Relaxed structures: Y2C3N6

Biaxial strain was applied to Y2C3N6 in the (001) plane. Positive strain is tensile. The atoms and the rest of the lattice relaxed, so that the only stress is the imposed one.

Y2C3N6 (C2/m), relaxed in LC-ωPBE:
{"group": "C2/m", "cell": {"a": 14.232, "b": 3.774, "c": 5.205, "beta": 95.61}, "sites": [["C", "2a", 0, 0, 0], ["C", "4i", 0.1718, 0.5, 0.0946], ["N", "4i", 0.0117, 0, 0.2344], ["N", "4i", 0.1568, 0.5, 0.8644], ["N", "4i", 0.1901, 0.5, 0.3316], ["Y", "4i", 0.1344, 0, 0.5696]]}

Y2C3N6 (C2/m), -2.4% biaxial strain in the (001) plane, relaxed in HSE06:
{"group": "C2/m", "cell": {"a": 13.955, "b": 3.701, "c": 5.24, "beta": 95.21}, "sites": [["C", "2a", 0, 0, 0], ["C", "4i", 0.1716, 0.5, 0.0964], ["N", "4i", 0.0127, 0, 0.2331], ["N", "4i", 0.157, 0.5, 0.8673], ["N", "4i", 0.1898, 0.5, 0.3321], ["Y", "4i", 0.1342, 0, 0.5709]]}

Y2C3N6 (C2/m), -2.4% biaxial strain in the (001) plane, relaxed in LC-ωPBE:
{"group": "C2/m", "cell": {"a": 13.89, "b": 3.683, "c": 5.244, "beta": 94.82}, "sites": [["C", "2a", 0, 0, 0], ["C", "4i", 0.1717, 0.5, 0.0972], ["N", "4i", 0.013, 0, 0.2319], ["N", "4i", 0.1573, 0.5, 0.8697], ["N", "4i", 0.1899, 0.5, 0.3321], ["Y", "4i", 0.1343, 0, 0.5711]]}

Y2C3N6 (C2/m), -1.2% biaxial strain in the (001) plane, relaxed in HSE06:
{"group": "C2/m", "cell": {"a": 14.126, "b": 3.746, "c": 5.22, "beta": 95.62}, "sites": [["C", "2a", 0, 0, 0], ["C", "4i", 0.1716, 0.5, 0.0951], ["N", "4i", 0.012, 0, 0.2343], ["N", "4i", 0.1568, 0.5, 0.8646], ["N", "4i", 0.1899, 0.5, 0.3319], ["Y", "4i", 0.1343, 0, 0.5702]]}

Y2C3N6 (C2/m), -1.2% biaxial strain in the (001) plane, relaxed in LC-ωPBE:
{"group": "C2/m", "cell": {"a": 14.06, "b": 3.729, "c": 5.224, "beta": 95.19}, "sites": [["C", "2a", 0, 0, 0], ["C", "4i", 0.1718, 0.5, 0.0959], ["N", "4i", 0.0123, 0, 0.2332], ["N", "4i", 0.1571, 0.5, 0.8671], ["N", "4i", 0.19, 0.5, 0.3319], ["Y", "4i", 0.1344, 0, 0.5703]]}

Y2C3N6 (C2/m), +1.2% biaxial strain in the (001) plane, relaxed in HSE06:
{"group": "C2/m", "cell": {"a": 14.47, "b": 3.837, "c": 5.185, "beta": 96.52}, "sites": [["C", "2a", 0, 0, 0], ["C", "4i", 0.1715, 0.5, 0.0921], ["N", "4i", 0.0109, 0, 0.2366], ["N", "4i", 0.156, 0.5, 0.8589], ["N", "4i", 0.1901, 0.5, 0.3309], ["Y", "4i", 0.1343, 0, 0.569]]}

Y2C3N6 (C2/m), +1.2% biaxial strain in the (001) plane, relaxed in LC-ωPBE:
{"group": "C2/m", "cell": {"a": 14.402, "b": 3.819, "c": 5.188, "beta": 96.04}, "sites": [["C", "2a", 0, 0, 0], ["C", "4i", 0.1717, 0.5, 0.0932], ["N", "4i", 0.0111, 0, 0.2355], ["N", "4i", 0.1565, 0.5, 0.8616], ["N", "4i", 0.1902, 0.5, 0.3311], ["Y", "4i", 0.1345, 0, 0.569]]}

Y2C3N6 (C2/m), +2.4% biaxial strain in the (001) plane, relaxed in HSE06:
{"group": "C2/m", "cell": {"a": 14.642, "b": 3.883, "c": 5.17, "beta": 97.02}, "sites": [["C", "2a", 0, 0, 0], ["C", "4i", 0.1714, 0.5, 0.0904], ["N", "4i", 0.0105, 0, 0.2376], ["N", "4i", 0.1555, 0.5, 0.8559], ["N", "4i", 0.1902, 0.5, 0.3302], ["Y", "4i", 0.1343, 0, 0.5686]]}

Y2C3N6 (C2/m), +2.4% biaxial strain in the (001) plane, relaxed in LC-ωPBE:
{"group": "C2/m", "cell": {"a": 14.572, "b": 3.865, "c": 5.172, "beta": 96.5}, "sites": [["C", "2a", 0, 0, 0], ["C", "4i", 0.1717, 0.5, 0.0916], ["N", "4i", 0.0107, 0, 0.2365], ["N", "4i", 0.156, 0.5, 0.8587], ["N", "4i", 0.1903, 0.5, 0.3304], ["Y", "4i", 0.1344, 0, 0.5685]]}

Y2C3N6 (C2/m), +2.4% biaxial strain in the (001) plane, other dimensions held, relaxed in HSE06:
{"group": "C2/m", "cell": {"a": 14.641, "b": 3.883, "c": 5.203, "beta": 96.18}, "sites": [["C", "2a", 0, 0, 0], ["C", "4i", 0.1715, 0.5, 0.0913], ["N", "4i", 0.0108, 0, 0.236], ["N", "4i", 0.1556, 0.5, 0.8588], ["N", "4i", 0.19, 0.5, 0.3294], ["Y", "4i", 0.1341, 0, 0.5683]]}

Y2C3N6 (C2/m), +2.4% biaxial strain in the (001) plane, other dimensions held, relaxed in LC-ωPBE:
{"group": "C2/m", "cell": {"a": 14.572, "b": 3.865, "c": 5.206, "beta": 95.73}, "sites": [["C", "2a", 0, 0, 0], ["C", "4i", 0.1718, 0.5, 0.0924], ["N", "4i", 0.011, 0, 0.2349], ["N", "4i", 0.1562, 0.5, 0.8617], ["N", "4i", 0.1902, 0.5, 0.3297], ["Y", "4i", 0.1343, 0, 0.5682]]}
